Relaxed structures from a DFT study of these cases:
- MoO2Cl2 adsorbed on a full inhibitor layer of pinacolborane (bound by HBpin + H* → BC6H12O2* + H2; 1.7 per nm²) on amorphous Si3N4 with 4.3 NH2 and 4.3 NH per nm²
- the reaction N-H* + MoO2Cl2 → N-MoO2Cl* + HCl at a full inhibitor layer of pinacolborane (bound by HBpin + H* → BC6H12O2* + H2; 1.7 per nm²) on amorphous Si3N4 with 4.3 NH2 and 4.3 NH per nm²
- the reaction N-[C6H12BO2]* + MoO2Cl2 → N-MoOCl2(O[C6H12BO2])* at a full inhibitor layer of pinacolborane (bound by HBpin + H* → BC6H12O2* + H2; 1.7 per nm²) on amorphous Si3N4 with 4.3 NH2 and 4.3 NH per nm²
- MoO2Cl2 adsorbed on a full inhibitor layer of pinacolborane (bound by HBpin + H* → BC6H12O2* + H2; 1.7 per nm²), less one molecule per cell, on amorphous Si3N4 with 4.3 NH2 and 4.3 NH per nm²
- the reaction N-H* + MoO2Cl2 → N-MoO2Cl* + HCl at a full inhibitor layer of pinacolborane (bound by HBpin + H* → BC6H12O2* + H2; 1.7 per nm²), less one molecule per cell, on amorphous Si3N4 with 4.3 NH2 and 4.3 NH per nm²
- the reaction N-[C6H12BO2]* + MoO2Cl2 → N-MoOCl2(O[C6H12BO2])* at a full inhibitor layer of pinacolborane (bound by HBpin + H* → BC6H12O2* + H2; 1.7 per nm²), less one molecule per cell, on amorphous Si3N4 with 4.3 NH2 and 4.3 NH per nm²

They can include metastable forms and reference structures, such as a clean host or a free molecule. Learned potentials proposed many of the starting structures, and made any amorphous part.

A slab (B2C12Cl2H50MoN46O6Si31), relaxed in r2SCAN+rVV10 with the first 39 atoms held:
150
Lattice="10.7284 0 0 0.5929 10.8538 0 0 0 27.5" pbc="T T F"
H 2.188 4.547 6
H 5.754 2.33 6.18
H 10.494 4.261 6.169
H 3.997 7.335 6.398
H 6.981 8.052 6.417
H 3.483 2.948 6.589
H 6.258 10.457 6.727
H 5.228 4.859 6.786
Si 1.007 4.577 6.898
H 1.956 8.568 7.009
H 10.335 1.802 7.178
N 3.734 6.919 7.282
Si 5.192 1.868 7.478
N 3.711 2.662 7.536
N 8.811 6.255 7.483
H 2.967 10.382 7.474
N 5.474 0.144 7.553
H 8.732 0.884 7.605
H 11.187 8.916 7.608
N 0.959 6.191 7.706
Si 7.428 7.49 7.714
N 8.138 0.096 7.828
Si 4.791 5.75 7.882
Si 2.231 7.385 7.867
N 10.335 8.554 8.019
N 1.193 3.546 8.275
Si 10.277 6.88 8.401
N 3.258 10.443 8.433
Si 10.619 2.415 8.501
N 6.178 6.616 8.522
Si 6.697 0.455 8.707
N 6.376 2.136 8.839
Si 2.889 3.427 8.774
Si 9.291 9.658 8.783
Si 8.696 4.95 8.914
N 7.897 8.588 8.904
N 9.094 3.269 8.985
N 3.942 4.813 9.137
N 2.371 7.853 9.543
Si 2.265 0.795 9.618
N 0.541 1.131 9.556
Si 3.487 9.258 9.628
Si 7.498 3.03 9.841
N 9.793 5.972 9.781
N 7.274 4.741 9.892
N 3.066 2.268 10.012
N 4.981 8.627 10.003
Si 6.64 8.917 10.039
Si 6.424 6.2 10.217
N 7.099 10.531 10.343
N 9.64 10.52 10.316
Si 3.92 5.095 10.825
N 3.437 10.558 10.808
Si 10.527 0.255 10.886
Si 1.964 7.063 11.1
N 7.035 7.592 11.103
N 5.011 6.285 11.246
N 2.293 5.34 11.268
Si 10.028 5.748 11.434
N 7.794 2.467 11.466
Si 8.419 10.341 11.512
Si 3.655 2.457 11.638
N 4.634 3.798 11.612
Si 4.705 7.943 11.619
N 0.963 9.669 11.6
N 11.106 7.055 11.75
N 10.512 4.107 11.763
N 3.036 7.991 12.138
N 4.744 1.276 12.25
N 10.49 1.354 12.255
Si 9.44 2.778 12.271
Si 4.395 10.708 12.263
Si 1.418 4.264 12.375
Si 10.629 8.571 12.42
N 8.957 8.865 12.377
H 5.085 4.011 12.5
N 8.727 6.022 12.505
Si 7.917 7.506 12.549
Si 6.459 1.787 12.558
N 2.22 2.721 12.613
N 5.263 9.274 12.6
Si 2.148 9.358 12.825
N 7.384 0.392 12.898
Si 1.281 1.391 13.188
H 8.599 5.336 13.241
N 2.93 10.835 13.284
H 5.76 9.13 13.474
H 7.817 10.67 13.713
N 6.217 2.909 13.828
N 9.109 3.235 13.913
N 0.877 8.763 13.872
N 1.247 4.913 13.954
H 0.865 5.847 14.03
N 7.05 7.622 14.047
H 7.012 3.437 14.16
H 6.362 6.899 14.23
H 9.918 3.681 14.344
H 8.754 2.533 14.549
H 5.597 2.618 14.573
H 2.038 4.814 14.574
H 7.683 7.652 14.841
N 0.779 1.58 14.868
H 10.615 1.116 15.027
B 0.88 8.373 15.23
H 8.048 9.799 15.641
H 8.021 0.628 15.666
O 2.663 3.39 15.934
O 10.507 7.86 15.902
O 5.338 0.539 16.038
O 1.992 8.486 16.042
O 2.949 0.641 16.237
H 6.035 8.625 16.278
C 8.234 10.662 16.28
Mo 1.773 2.073 16.435
H 1.432 5.759 16.413
B 4.168 0.245 16.697
H 10.448 5.404 16.659
C 6.398 0.258 17.012
H 6.931 2.33 17.032
H 9.016 10.395 16.992
C 0.584 5.923 17.074
C 10.995 7.401 17.202
Cl 10.307 2.524 17.263
H 7.44 8.258 17.299
C 6.414 8.624 17.302
C 1.542 8.275 17.407
H 11.212 10.17 17.403
H 3.006 6.704 17.704
C 6.655 1.56 17.756
H 5.805 7.939 17.893
C 6.324 10.016 17.908
O 4.917 10.395 17.854
H 0.815 5.477 18.043
C 1.236 9.645 17.997
H 2.153 10.232 18.008
H 9.084 6.929 18.053
C 2.65 7.607 18.197
C 9.918 7.607 18.245
H 9.549 8.63 18.245
H 5.763 1.891 18.291
H 3.48 8.305 18.3
H 7.477 1.459 18.465
Cl 2.289 2.116 18.725
H 0.876 9.575 19.025
H 2.298 7.343 19.198
H 10.308 7.379 19.239
H 7.845 9.835 19.423
C 6.772 10.021 19.353
H 5.955 0.117 19.835
H 6.254 9.23 19.898

A slab (BC6Cl2H39MoN46O4Si31), relaxed in r2SCAN+rVV10 with the first 39 atoms held:
130
Lattice="10.7284 0 0 0.5929 10.8538 0 0 0 27.5" pbc="T T F"
H 2.188 4.547 6
H 5.754 2.33 6.18
H 10.494 4.261 6.169
H 3.997 7.335 6.398
H 6.981 8.052 6.417
H 3.483 2.948 6.589
H 6.258 10.457 6.727
H 5.228 4.859 6.786
Si 1.007 4.577 6.898
H 1.956 8.568 7.009
H 10.335 1.802 7.178
N 3.734 6.919 7.282
Si 5.192 1.868 7.478
N 3.711 2.662 7.536
N 8.811 6.255 7.483
H 2.967 10.382 7.474
N 5.474 0.144 7.553
H 8.732 0.884 7.605
H 11.187 8.916 7.608
N 0.959 6.191 7.706
Si 7.428 7.49 7.714
N 8.138 0.096 7.828
Si 4.791 5.75 7.882
Si 2.231 7.385 7.867
N 10.335 8.554 8.019
N 1.193 3.546 8.275
Si 10.277 6.88 8.401
N 3.258 10.443 8.433
Si 10.619 2.415 8.501
N 6.178 6.616 8.522
Si 6.697 0.455 8.707
N 6.376 2.136 8.839
Si 2.889 3.427 8.774
Si 9.291 9.658 8.783
Si 8.696 4.95 8.914
N 7.897 8.588 8.904
N 9.094 3.269 8.985
N 3.942 4.813 9.137
N 2.371 7.853 9.543
Si 2.264 0.795 9.618
N 0.544 1.141 9.554
Si 3.489 9.263 9.632
Si 7.495 3.031 9.845
N 9.809 5.951 9.788
N 7.275 4.743 9.891
N 3.064 2.269 10.01
N 4.979 8.626 10.008
Si 6.638 8.915 10.043
Si 6.426 6.204 10.217
N 7.097 10.532 10.337
N 9.643 10.542 10.309
Si 3.941 5.089 10.822
N 3.435 10.562 10.807
Si 10.532 0.271 10.887
Si 1.974 7.079 11.097
N 7.036 7.589 11.103
N 5.011 6.289 11.234
N 2.324 5.354 11.308
N 7.79 2.468 11.469
Si 10.031 5.747 11.452
Si 8.418 10.348 11.499
Si 3.672 2.454 11.623
N 4.684 3.775 11.565
Si 4.699 7.943 11.628
N 0.978 9.669 11.558
N 0.389 7.052 11.746
N 10.543 4.125 11.878
N 3.024 8.002 12.145
N 4.735 1.263 12.249
N 10.508 1.36 12.264
Si 9.425 2.759 12.307
N 8.954 8.867 12.33
Si 4.373 10.701 12.272
Si 1.475 4.269 12.377
Si 10.62 8.585 12.358
H 5.042 4.062 12.47
N 8.725 6.026 12.513
Si 6.446 1.774 12.559
N 2.258 2.745 12.628
Si 7.914 7.515 12.555
N 5.256 9.273 12.602
Si 2.129 9.375 12.834
N 7.38 0.384 12.89
Si 1.283 1.421 13.242
H 8.638 5.36 13.275
N 2.921 10.838 13.307
H 5.766 9.12 13.468
H 7.872 10.675 13.723
H 1.038 6.046 13.849
N 0.817 8.79 13.837
N 6.202 2.791 13.908
N 8.999 3.175 13.931
N 1.456 5.122 14.005
O 4.238 5.251 13.995
H 6.77 3.595 14.124
N 7.076 7.674 14.059
H 5.285 2.844 14.319
H 6.416 6.947 14.315
H 8.348 2.537 14.377
H 9.845 3.134 14.499
H 0.818 4.625 14.627
N 0.792 1.889 14.824
H 7.741 7.792 14.82
B 11.064 8.983 15.143
O 2.86 7.288 15.24
H 0.284 1.155 15.313
Mo 3.26 5.659 15.319
H 1.568 2.15 15.423
O 9.861 8.435 15.583
H 8.581 0.138 15.825
H 7.756 9.937 15.973
O 0.931 9.772 16.107
C 8.652 10.295 16.486
Cl 2.03 4.304 16.812
C 9.535 9.102 16.834
Cl 4.953 5.694 16.905
H 7.812 7.905 17.308
C 10.948 9.527 17.35
H 8.332 10.836 17.378
H 0.902 7.472 17.494
H 9.996 0.795 17.62
C 8.793 8.132 17.731
H 9.342 7.198 17.844
C 0.947 8.399 18.069
H 1.996 8.674 18.183
C 10.974 10.796 18.177
H 0.68 0.163 18.472
H 8.636 8.569 18.719
H 0.523 8.216 19.057
H 10.379 10.677 19.084

A slab (BC6Cl2H39MoN46O4Si31), relaxed in r2SCAN+rVV10 with the first 39 atoms held:
130
Lattice="10.7284 0 0 0.5929 10.8538 0 0 0 27.5" pbc="T T F"
H 2.188 4.547 6
H 5.754 2.33 6.18
H 10.494 4.261 6.169
H 3.997 7.335 6.398
H 6.981 8.052 6.417
H 3.483 2.948 6.589
H 6.258 10.457 6.727
H 5.228 4.859 6.786
Si 1.007 4.577 6.898
H 1.956 8.568 7.009
H 10.335 1.802 7.178
N 3.734 6.919 7.282
Si 5.192 1.868 7.478
N 3.711 2.662 7.536
N 8.811 6.255 7.483
H 2.967 10.382 7.474
N 5.474 0.144 7.553
H 8.732 0.884 7.605
H 11.187 8.916 7.608
N 0.959 6.191 7.706
Si 7.428 7.49 7.714
N 8.138 0.096 7.828
Si 4.791 5.75 7.882
Si 2.231 7.385 7.867
N 10.335 8.554 8.019
N 1.193 3.546 8.275
Si 10.277 6.88 8.401
N 3.258 10.443 8.433
Si 10.619 2.415 8.501
N 6.178 6.616 8.522
Si 6.697 0.455 8.707
N 6.376 2.136 8.839
Si 2.889 3.427 8.774
Si 9.291 9.658 8.783
Si 8.696 4.95 8.914
N 7.897 8.588 8.904
N 9.094 3.269 8.985
N 3.942 4.813 9.137
N 2.371 7.853 9.543
Si 2.272 0.799 9.619
N 0.551 1.147 9.563
Si 3.485 9.262 9.633
Si 7.494 3.032 9.834
N 9.796 5.963 9.785
N 7.27 4.739 9.887
N 3.083 2.274 10.01
N 4.978 8.624 10.001
Si 6.637 8.915 10.043
Si 6.422 6.2 10.219
N 7.106 10.532 10.342
N 9.655 10.539 10.301
Si 3.906 5.101 10.815
N 3.441 10.566 10.807
Si 10.539 0.27 10.894
Si 1.965 7.064 11.099
N 7.026 7.589 11.105
N 5.004 6.28 11.246
N 2.286 5.338 11.269
Si 10.028 5.742 11.446
N 7.764 2.459 11.461
Si 8.441 10.335 11.492
Si 3.633 2.457 11.643
N 4.63 3.806 11.641
Si 4.704 7.946 11.623
N 0.982 9.671 11.577
N 11.11 7.049 11.745
N 10.519 4.112 11.82
N 3.031 7.99 12.145
N 4.735 1.274 12.228
N 10.478 1.35 12.274
Si 9.438 2.772 12.291
N 8.966 8.86 12.321
Si 4.373 10.699 12.277
Si 1.443 4.269 12.419
Si 10.632 8.577 12.374
Si 6.448 1.709 12.497
H 4.911 4.191 12.531
N 8.698 6.013 12.489
N 2.217 2.705 12.616
Si 7.919 7.517 12.55
N 5.265 9.277 12.59
Si 2.141 9.363 12.841
N 7.412 0.373 12.892
Si 1.258 1.395 13.262
H 8.667 5.408 13.3
N 2.932 10.827 13.312
H 5.753 9.141 13.471
H 7.844 10.633 13.695
N 0.845 8.767 13.846
N 9.01 3.2 13.922
N 6.251 2.681 14.003
H 5.423 3.263 13.992
N 1.427 4.981 13.98
H 7.081 3.281 14.14
H 1.444 5.987 14.075
N 7.115 7.713 14.061
H 9.802 3.665 14.363
H 6.507 6.984 14.409
H 8.791 2.407 14.521
H 1.934 4.523 14.721
H 7.768 7.992 14.788
N 0.766 1.781 14.856
O 5.399 0.188 15.055
H 10.68 1.297 15.21
B 11.172 8.625 15.185
H 1.503 1.717 15.548
O 9.85 8.348 15.529
Mo 5.92 1.526 15.939
O 7.614 1.503 16.026
Cl 4.434 3.372 16.172
O 1.259 8.744 16.287
H 9.15 6.053 16.508
H 10.908 6.162 16.631
C 9.847 8.03 16.948
H 10.29 10.726 16.928
C 9.97 6.516 17.061
H 7.71 7.918 17.174
H 8.355 9.558 17.32
C 11.121 8.789 17.45
C 8.544 8.512 17.554
C 10.847 10.259 17.743
H 1.073 10.775 17.856
Cl 5.379 0.932 18.087
H 9.912 6.186 18.099
H 1.454 7.134 18.351
C 1.107 8.132 18.613
H 8.559 8.397 18.64
H 10.274 10.387 18.662
H 1.972 8.733 18.894
H 0.446 8.06 19.479

A slab (BC6Cl2H39MoN46O4Si31), relaxed in r2SCAN+rVV10 with the first 39 atoms held:
130
Lattice="10.7284 0 0 0.5929 10.8538 0 0 0 27.5" pbc="T T F"
H 2.188 4.547 6
H 5.754 2.33 6.18
H 10.494 4.261 6.169
H 3.997 7.335 6.398
H 6.981 8.052 6.417
H 3.483 2.948 6.589
H 6.258 10.457 6.727
H 5.228 4.859 6.786
Si 1.007 4.577 6.898
H 1.956 8.568 7.009
H 10.335 1.802 7.178
N 3.734 6.919 7.282
Si 5.192 1.868 7.478
N 3.711 2.662 7.536
N 8.811 6.255 7.483
H 2.967 10.382 7.474
N 5.474 0.144 7.553
H 8.732 0.884 7.605
H 11.187 8.916 7.608
N 0.959 6.191 7.706
Si 7.428 7.49 7.714
N 8.138 0.096 7.828
Si 4.791 5.75 7.882
Si 2.231 7.385 7.867
N 10.335 8.554 8.019
N 1.193 3.546 8.275
Si 10.277 6.88 8.401
N 3.258 10.443 8.433
Si 10.619 2.415 8.501
N 6.178 6.616 8.522
Si 6.697 0.455 8.707
N 6.376 2.136 8.839
Si 2.889 3.427 8.774
Si 9.291 9.658 8.783
Si 8.696 4.95 8.914
N 7.897 8.588 8.904
N 9.094 3.269 8.985
N 3.942 4.813 9.137
N 2.371 7.853 9.543
Si 2.265 0.795 9.616
N 0.544 1.143 9.563
Si 3.487 9.264 9.634
Si 7.494 3.03 9.844
N 9.807 5.956 9.791
N 7.275 4.744 9.893
N 3.088 2.259 9.991
N 4.976 8.629 10.014
Si 6.636 8.915 10.044
Si 6.425 6.206 10.218
N 7.1 10.53 10.337
N 9.644 10.534 10.31
Si 3.935 5.096 10.821
N 3.424 10.563 10.812
Si 10.529 0.265 10.894
Si 1.963 7.082 11.097
N 7.038 7.59 11.105
N 5.007 6.294 11.231
N 2.309 5.354 11.285
N 7.785 2.463 11.468
Si 10.021 5.749 11.456
Si 8.42 10.342 11.501
Si 3.676 2.446 11.608
N 4.656 3.791 11.591
Si 4.689 7.944 11.635
N 0.963 9.664 11.582
N 0.385 7.047 11.763
N 10.522 4.119 11.865
N 3.012 8.005 12.147
N 4.736 1.261 12.242
N 10.491 1.349 12.274
Si 9.415 2.751 12.304
Si 1.464 4.239 12.323
N 8.955 8.864 12.348
Si 4.367 10.703 12.276
Si 10.619 8.573 12.392
N 2.23 2.714 12.546
H 5.067 4.042 12.485
N 8.715 6.024 12.518
Si 6.444 1.772 12.56
Si 7.906 7.514 12.562
N 5.244 9.273 12.61
Si 2.123 9.378 12.843
N 7.377 0.381 12.89
Si 1.28 1.426 13.231
H 8.611 5.349 13.269
N 2.915 10.839 13.315
H 5.765 9.124 13.47
H 7.844 10.657 13.709
N 6.186 2.822 13.873
N 8.997 3.156 13.935
H 1.198 5.999 13.883
N 0.833 8.776 13.878
N 1.5 5.023 13.973
O 4.136 5.831 14.06
N 7.065 7.676 14.062
H 6.829 3.532 14.182
H 6.372 6.976 14.307
H 8.392 2.474 14.38
H 5.319 2.791 14.388
H 9.852 3.152 14.491
H 0.796 4.58 14.563
N 0.849 1.965 14.812
H 7.721 7.78 14.831
B 11.027 9.117 15.142
H 0.355 1.244 15.333
H 1.691 2.173 15.342
O 3.49 3.427 15.255
Mo 3.293 5.106 15.337
H 8.31 0.24 15.572
O 9.828 8.6 15.615
H 7.592 9.929 15.842
O 0.843 10.04 16.019
C 8.445 10.428 16.307
Cl 1.546 5.909 16.703
C 9.44 9.376 16.781
Cl 4.761 5.682 17.029
H 7.476 0.178 17.134
H 9.655 1.251 17.086
C 10.801 10.001 17.253
H 7.847 8.064 17.381
C 10.099 0.559 17.8
C 8.789 8.443 17.782
H 0.934 8.11 17.87
H 9.433 7.593 18.004
H 0.365 0.925 18.06
C 0.836 9.129 18.236
H 1.839 9.539 18.362
H 9.491 0.569 18.707
H 8.566 8.969 18.712
H 11.075 9.108 19.21

A slab (BC6H39N46O2Si31), relaxed in r2SCAN+rVV10 with the first 39 atoms held:
125
Lattice="10.7284 0 0 0.5929 10.8538 0 0 0 27.5" pbc="T T F"
H 2.188 4.547 6
H 5.754 2.33 6.18
H 10.494 4.261 6.169
H 3.997 7.335 6.398
H 6.981 8.052 6.417
H 3.483 2.948 6.589
H 6.258 10.457 6.727
H 5.228 4.859 6.786
Si 1.007 4.577 6.898
H 1.956 8.568 7.009
H 10.335 1.802 7.178
N 3.734 6.919 7.282
Si 5.192 1.868 7.478
N 3.711 2.662 7.536
N 8.811 6.255 7.483
H 2.967 10.382 7.474
N 5.474 0.144 7.553
H 8.732 0.884 7.605
H 11.187 8.916 7.608
N 0.959 6.191 7.706
Si 7.428 7.49 7.714
N 8.138 0.096 7.828
Si 4.791 5.75 7.882
Si 2.231 7.385 7.867
N 10.335 8.554 8.019
N 1.193 3.546 8.275
Si 10.277 6.88 8.401
N 3.258 10.443 8.433
Si 10.619 2.415 8.501
N 6.178 6.616 8.522
Si 6.697 0.455 8.707
N 6.376 2.136 8.839
Si 2.889 3.427 8.774
Si 9.291 9.658 8.783
Si 8.696 4.95 8.914
N 7.897 8.588 8.904
N 9.094 3.269 8.985
N 3.942 4.813 9.137
N 2.371 7.853 9.543
Si 2.267 0.796 9.617
N 0.545 1.143 9.561
Si 3.485 9.261 9.629
Si 7.497 3.028 9.841
N 9.803 5.956 9.787
N 7.273 4.74 9.892
N 3.081 2.262 9.998
N 4.977 8.624 10.005
Si 6.636 8.915 10.04
Si 6.422 6.199 10.219
N 7.097 10.531 10.34
N 9.644 10.539 10.308
Si 3.918 5.094 10.824
N 3.43 10.559 10.809
Si 10.53 0.27 10.889
Si 1.966 7.064 11.093
N 7.031 7.59 11.102
N 5.008 6.283 11.25
N 2.293 5.345 11.268
Si 10.035 5.735 11.45
N 7.789 2.455 11.462
Si 8.422 10.353 11.498
Si 3.653 2.45 11.625
N 4.638 3.79 11.596
Si 4.696 7.942 11.623
N 0.973 9.668 11.565
N 11.11 7.053 11.736
N 10.529 4.109 11.845
N 3.023 7.992 12.145
N 4.734 1.268 12.251
N 10.486 1.342 12.277
Si 9.434 2.766 12.286
N 8.96 8.873 12.337
Si 4.373 10.703 12.27
Si 1.469 4.275 12.41
Si 10.624 8.573 12.36
Si 6.445 1.774 12.548
H 5.083 4.026 12.477
N 8.72 6.025 12.507
Si 7.923 7.518 12.542
N 2.224 2.706 12.583
N 5.252 9.272 12.601
Si 2.136 9.371 12.82
N 7.38 0.387 12.898
Si 1.274 1.411 13.229
H 8.632 5.366 13.273
N 2.924 10.827 13.313
H 5.786 9.125 13.452
H 7.825 10.647 13.703
N 6.195 2.859 13.844
N 0.837 8.775 13.846
N 9.005 3.163 13.926
N 1.613 5.02 13.952
H 1.363 5.997 14.038
N 7.102 7.697 14.063
H 6.922 3.46 14.199
H 6.463 6.957 14.33
H 8.56 2.384 14.402
H 5.368 2.796 14.414
H 9.863 3.338 14.444
N 0.835 1.871 14.843
H 1.291 4.493 14.752
H 7.794 7.814 14.799
B 11.081 8.987 15.14
H 0.296 1.147 15.311
H 1.675 1.986 15.401
O 9.856 8.483 15.589
H 8.648 0.2 15.825
H 7.799 10.039 15.975
O 0.974 9.748 16.122
C 8.701 10.375 16.49
C 9.552 9.156 16.833
H 7.803 7.995 17.288
H 7.804 0.07 17.382
C 10.976 9.535 17.354
H 0.883 7.468 17.495
H 10.085 0.812 17.622
C 8.779 8.207 17.728
H 9.309 7.264 17.856
C 0.934 8.386 18.083
H 1.984 8.643 18.222
C 11.036 10.803 18.181
H 0.747 0.14 18.48
H 8.612 8.653 18.711
H 0.487 8.202 19.061
H 10.434 10.7 19.087

A slab (BC6H39N46O2Si31), relaxed in r2SCAN+rVV10 with the first 39 atoms held:
125
Lattice="10.7284 0 0 0.5929 10.8538 0 0 0 27.5" pbc="T T F"
H 2.188 4.547 6
H 5.754 2.33 6.18
H 10.494 4.261 6.169
H 3.997 7.335 6.398
H 6.981 8.052 6.417
H 3.483 2.948 6.589
H 6.258 10.457 6.727
H 5.228 4.859 6.786
Si 1.007 4.577 6.898
H 1.956 8.568 7.009
H 10.335 1.802 7.178
N 3.734 6.919 7.282
Si 5.192 1.868 7.478
N 3.711 2.662 7.536
N 8.811 6.255 7.483
H 2.967 10.382 7.474
N 5.474 0.144 7.553
H 8.732 0.884 7.605
H 11.187 8.916 7.608
N 0.959 6.191 7.706
Si 7.428 7.49 7.714
N 8.138 0.096 7.828
Si 4.791 5.75 7.882
Si 2.231 7.385 7.867
N 10.335 8.554 8.019
N 1.193 3.546 8.275
Si 10.277 6.88 8.401
N 3.258 10.443 8.433
Si 10.619 2.415 8.501
N 6.178 6.616 8.522
Si 6.697 0.455 8.707
N 6.376 2.136 8.839
Si 2.889 3.427 8.774
Si 9.291 9.658 8.783
Si 8.696 4.95 8.914
N 7.897 8.588 8.904
N 9.094 3.269 8.985
N 3.942 4.813 9.137
N 2.371 7.853 9.543
Si 2.267 0.796 9.617
N 0.545 1.143 9.561
Si 3.485 9.261 9.63
Si 7.496 3.029 9.841
N 9.802 5.956 9.787
N 7.273 4.74 9.892
N 3.081 2.262 9.999
N 4.977 8.624 10.004
Si 6.636 8.916 10.04
Si 6.422 6.199 10.219
N 7.098 10.532 10.34
N 9.644 10.539 10.307
Si 3.918 5.095 10.823
N 3.431 10.56 10.809
Si 10.53 0.27 10.889
Si 1.967 7.064 11.093
N 7.028 7.592 11.104
N 5.008 6.283 11.25
N 2.294 5.345 11.267
Si 10.037 5.736 11.45
N 7.786 2.457 11.463
Si 8.422 10.353 11.498
Si 3.653 2.449 11.625
N 4.638 3.79 11.596
Si 4.699 7.943 11.622
N 0.974 9.669 11.568
N 11.111 7.054 11.736
N 10.53 4.11 11.843
N 3.025 7.993 12.144
N 4.734 1.267 12.251
N 10.484 1.344 12.276
Si 9.433 2.769 12.286
N 8.961 8.872 12.335
Si 4.373 10.703 12.271
Si 1.47 4.274 12.408
Si 10.626 8.573 12.361
Si 6.445 1.773 12.55
H 5.08 4.032 12.476
N 8.72 6.025 12.505
Si 7.924 7.518 12.543
N 2.225 2.704 12.584
N 5.251 9.273 12.602
Si 2.137 9.37 12.822
N 7.381 0.386 12.897
Si 1.272 1.41 13.228
H 8.631 5.363 13.268
N 2.924 10.827 13.314
H 5.798 9.129 13.446
H 7.837 10.651 13.707
N 0.839 8.772 13.847
N 6.194 2.845 13.857
N 9.004 3.173 13.923
N 1.618 5.018 13.951
H 1.371 5.996 14.039
N 7.103 7.702 14.063
H 6.899 3.48 14.195
H 6.455 6.97 14.33
H 8.535 2.412 14.405
H 5.344 2.813 14.393
H 9.859 3.345 14.445
N 0.821 1.865 14.84
H 1.308 4.49 14.754
H 7.793 7.817 14.801
B 11.086 8.978 15.143
H 0.219 1.172 15.277
H 1.648 1.911 15.427
O 9.849 8.496 15.583
H 8.699 0.223 15.824
H 7.826 10.097 15.966
O 0.994 9.712 16.135
C 8.734 10.409 16.486
C 9.553 9.169 16.83
H 7.763 8.069 17.281
H 7.848 0.11 17.379
C 10.983 9.512 17.361
H 0.837 7.429 17.5
H 10.137 0.794 17.634
C 8.75 8.237 17.716
H 9.245 7.274 17.828
C 0.904 8.343 18.092
H 1.959 8.572 18.246
C 11.069 10.776 18.193
H 0.784 0.09 18.491
H 8.607 8.676 18.706
H 11.169 8.168 19.064
H 10.464 10.686 19.098

A slab (BC6H39N46O2Si31), relaxed in r2SCAN+rVV10 with the first 39 atoms held:
125
Lattice="10.7284 0 0 0.5929 10.8538 0 0 0 27.5" pbc="T T F"
H 2.188 4.547 6
H 5.754 2.33 6.18
H 10.494 4.261 6.169
H 3.997 7.335 6.398
H 6.981 8.052 6.417
H 3.483 2.948 6.589
H 6.258 10.457 6.727
H 5.228 4.859 6.786
Si 1.007 4.577 6.898
H 1.956 8.568 7.009
H 10.335 1.802 7.178
N 3.734 6.919 7.282
Si 5.192 1.868 7.478
N 3.711 2.662 7.536
N 8.811 6.255 7.483
H 2.967 10.382 7.474
N 5.474 0.144 7.553
H 8.732 0.884 7.605
H 11.187 8.916 7.608
N 0.959 6.191 7.706
Si 7.428 7.49 7.714
N 8.138 0.096 7.828
Si 4.791 5.75 7.882
Si 2.231 7.385 7.867
N 10.335 8.554 8.019
N 1.193 3.546 8.275
Si 10.277 6.88 8.401
N 3.258 10.443 8.433
Si 10.619 2.415 8.501
N 6.178 6.616 8.522
Si 6.697 0.455 8.707
N 6.376 2.136 8.839
Si 2.889 3.427 8.774
Si 9.291 9.658 8.783
Si 8.696 4.95 8.914
N 7.897 8.588 8.904
N 9.094 3.269 8.985
N 3.942 4.813 9.137
N 2.371 7.853 9.543
Si 2.268 0.797 9.617
N 0.547 1.138 9.553
Si 3.485 9.262 9.632
Si 7.498 3.028 9.84
N 9.793 5.968 9.782
N 7.275 4.74 9.895
N 3.079 2.264 10.003
N 4.978 8.626 10.001
Si 6.637 8.919 10.04
Si 6.423 6.2 10.218
N 7.102 10.534 10.342
N 9.65 10.533 10.309
Si 3.923 5.086 10.826
N 3.431 10.562 10.812
Si 10.537 0.268 10.889
Si 1.97 7.056 11.097
N 7.024 7.594 11.107
N 5.009 6.28 11.247
N 2.299 5.333 11.284
Si 10.025 5.745 11.437
N 7.793 2.454 11.461
Si 8.429 10.351 11.501
Si 3.65 2.448 11.633
N 4.638 3.785 11.606
Si 4.706 7.941 11.618
N 0.977 9.669 11.579
N 11.11 7.047 11.738
N 10.508 4.115 11.793
N 3.033 7.984 12.143
N 4.736 1.269 12.264
N 10.498 1.353 12.26
Si 9.445 2.758 12.273
N 8.965 8.869 12.339
Si 4.375 10.702 12.276
Si 1.426 4.242 12.377
Si 10.63 8.572 12.37
H 5.112 4.006 12.478
N 8.721 6.032 12.506
Si 7.92 7.524 12.547
Si 6.456 1.772 12.552
N 2.214 2.703 12.589
N 5.254 9.272 12.6
Si 2.143 9.356 12.828
N 7.39 0.384 12.901
H 8.563 5.345 13.232
Si 1.273 1.385 13.265
N 2.929 10.812 13.325
H 5.795 9.126 13.447
H 7.87 10.659 13.722
N 6.233 2.897 13.826
N 0.855 8.749 13.843
N 9.099 3.182 13.928
N 1.298 4.862 14
H 0.963 5.819 14.065
N 7.099 7.703 14.063
H 7.066 3.33 14.207
H 9.865 3.74 14.299
H 6.467 6.963 14.344
H 8.981 2.377 14.535
H 5.522 2.698 14.513
H 2.157 4.796 14.533
H 7.781 7.854 14.803
N 0.837 1.607 14.912
B 0.486 8.613 15.183
H 0.7 2.547 15.253
H 1.419 1.078 15.546
O 9.945 8.162 15.563
O 1.281 8.89 16.282
H 9.657 5.822 16.603
H 0.641 6.228 16.745
H 10.082 10.643 16.796
C 10.007 7.899 16.986
C 10.377 6.43 17.153
H 7.927 7.433 17.251
H 8.282 9.165 17.316
C 11.146 8.867 17.442
C 8.647 8.178 17.596
C 10.646 10.29 17.661
H 0.185 0.094 17.789
H 10.36 6.127 18.201
H 1.707 7.44 18.433
C 1.217 8.39 18.638
H 10.019 10.363 18.552
H 8.693 8.116 18.685
H 1.985 9.126 18.877
H 0.573 8.274 19.512
